Relaxed structures from a DFT study of SiH2(NMe2)2 adsorbed on bare Ru(0001)

They can include metastable forms and reference structures, such as a clean host or a free molecule. Learned potentials proposed many of the starting structures, and made any amorphous part.

A slab (C4H14N2Ru64Si), relaxed in rev-vdW-DF2 with the first 32 atoms held:
85
Lattice="10.8452 0 0 -5.4226 9.3922 0 0 0 27.1431" pbc="T T F"
Ru 0 1.565 5.026
Ru 2.711 1.565 5.026
Ru 5.423 1.565 5.026
Ru 8.134 1.565 5.026
Ru -1.356 3.914 5.026
Ru 1.356 3.914 5.026
Ru 4.066 3.914 5.026
Ru 6.779 3.914 5.026
Ru -2.711 6.262 5.026
Ru 0 6.262 5.026
Ru 2.711 6.262 5.026
Ru 5.423 6.262 5.026
Ru -4.066 8.609 5.026
Ru -1.356 8.609 5.026
Ru 1.356 8.609 5.026
Ru 4.066 8.609 5.026
Ru 1.356 0.783 7.164
Ru 4.066 0.783 7.164
Ru 6.779 0.783 7.164
Ru 9.49 0.783 7.164
Ru 0 3.131 7.164
Ru 2.711 3.131 7.164
Ru 5.423 3.131 7.164
Ru 8.134 3.131 7.164
Ru -1.356 5.479 7.164
Ru 1.356 5.479 7.164
Ru 4.066 5.479 7.164
Ru 6.779 5.479 7.164
Ru -2.711 7.827 7.164
Ru 0 7.827 7.164
Ru 2.711 7.827 7.164
Ru 5.423 7.827 7.164
Ru 0.01 1.557 9.301
Ru 2.715 1.557 9.298
Ru 5.431 1.563 9.305
Ru 8.139 1.565 9.297
Ru -1.344 3.911 9.301
Ru 1.366 3.905 9.288
Ru 4.071 3.906 9.293
Ru 6.787 3.905 9.295
Ru -2.709 6.251 9.29
Ru 0.002 6.26 9.286
Ru 2.723 6.259 9.291
Ru 5.433 6.253 9.279
Ru -4.067 8.607 9.287
Ru -1.343 8.609 9.287
Ru 1.358 8.605 9.295
Ru 4.07 8.607 9.277
Ru 4.109 0.802 11.348
Ru 9.471 0.795 11.349
Ru 0.004 3.15 11.346
Ru 2.72 3.15 11.349
Ru 1.36 0.824 11.432
Ru 6.788 0.777 11.356
Ru 5.43 3.138 11.352
Ru 8.139 3.134 11.353
Ru 4.065 5.45 11.372
Ru 6.787 5.438 11.352
Ru -1.339 5.455 11.351
Ru 1.349 5.474 11.354
Ru -2.647 7.805 11.433
Ru 0.03 7.822 11.352
Ru 2.699 7.83 11.368
Ru 5.388 7.811 11.425
H 4.084 7.069 12.472
H -2.339 7.926 13.104
Si -4.092 8.186 13.298
N 1.374 0.59 13.664
H 3.493 0.668 13.895
H 10.108 0.767 13.884
H 0.185 2.266 14.193
C 0.189 1.171 14.326
H 2.63 2.179 14.294
C 2.582 1.08 14.36
H -2.429 6.174 14.524
H 6.922 5.198 14.592
N -4.19 7.312 14.801
C -3.413 6.094 15.004
H 4.776 6.355 15.124
H 4.749 8.127 15.259
H 2.558 0.774 15.422
H 0.204 0.942 15.408
C 5.356 7.236 15.466
H -3.261 5.93 16.086
H 5.493 7.155 16.559

A slab (C4H14N2Ru64Si), relaxed in vdW-DF2 with the first 32 atoms held:
85
Lattice="11.1785 0 0 -5.5893 9.6809 0 0 0 27.9774" pbc="T T F"
Ru 0 1.613 5.181
Ru 2.795 1.613 5.181
Ru 5.589 1.613 5.181
Ru 8.384 1.613 5.181
Ru -1.398 4.034 5.181
Ru 1.398 4.034 5.181
Ru 4.191 4.034 5.181
Ru 6.987 4.034 5.181
Ru -2.795 6.455 5.181
Ru 0 6.455 5.181
Ru 2.795 6.455 5.181
Ru 5.589 6.455 5.181
Ru -4.191 8.874 5.181
Ru -1.398 8.874 5.181
Ru 1.398 8.874 5.181
Ru 4.191 8.874 5.181
Ru 1.398 0.807 7.384
Ru 4.191 0.807 7.384
Ru 6.987 0.807 7.384
Ru 9.782 0.807 7.384
Ru 0 3.227 7.384
Ru 2.795 3.227 7.384
Ru 5.589 3.227 7.384
Ru 8.384 3.227 7.384
Ru -1.398 5.647 7.384
Ru 1.398 5.647 7.384
Ru 4.191 5.647 7.384
Ru 6.987 5.647 7.384
Ru -2.795 8.068 7.384
Ru 0 8.068 7.384
Ru 2.795 8.068 7.384
Ru 5.589 8.068 7.384
Ru 0.013 1.604 9.588
Ru 2.795 1.605 9.588
Ru 5.597 1.611 9.587
Ru 8.388 1.614 9.579
Ru -1.386 4.032 9.585
Ru 1.408 4.026 9.571
Ru 4.196 4.026 9.578
Ru 6.997 4.024 9.578
Ru -2.792 6.447 9.577
Ru 5.597 6.448 9.563
Ru 0.002 6.453 9.57
Ru 2.806 6.452 9.576
Ru -4.193 8.872 9.579
Ru -1.387 8.87 9.577
Ru 1.399 8.87 9.578
Ru 4.197 8.868 9.561
Ru 4.24 0.828 11.687
Ru 6.997 0.797 11.7
Ru 9.759 0.823 11.686
Ru 0.004 3.248 11.69
Ru 2.806 3.249 11.694
Ru 5.595 3.235 11.697
Ru 8.391 3.229 11.697
Ru -1.379 5.624 11.694
Ru 1.387 5.641 11.699
Ru 4.191 5.611 11.72
Ru 6.996 5.595 11.69
Ru 0.036 8.059 11.694
Ru 2.78 8.076 11.717
Ru 1.396 0.857 11.793
Ru -2.735 8.043 11.791
Ru 5.573 8.055 11.8
H 4.198 7.284 12.792
H -2.578 8.166 13.542
Si -4.242 8.401 13.739
N 1.397 0.525 14.131
H 3.519 0.635 14.396
H 10.455 0.71 14.358
C 0.191 1.078 14.827
H 0.197 2.169 14.764
C 2.61 1.008 14.869
H 2.635 2.1 14.853
H -2.487 6.544 15.142
H 7.322 5.417 15.179
N 6.798 7.499 15.239
H 4.99 6.373 15.481
C -3.477 6.376 15.564
H 4.791 8.127 15.571
C 5.457 7.305 15.833
H 2.582 0.66 15.908
H 0.195 0.782 15.884
H -3.38 6.29 16.652
H 5.536 7.259 16.924
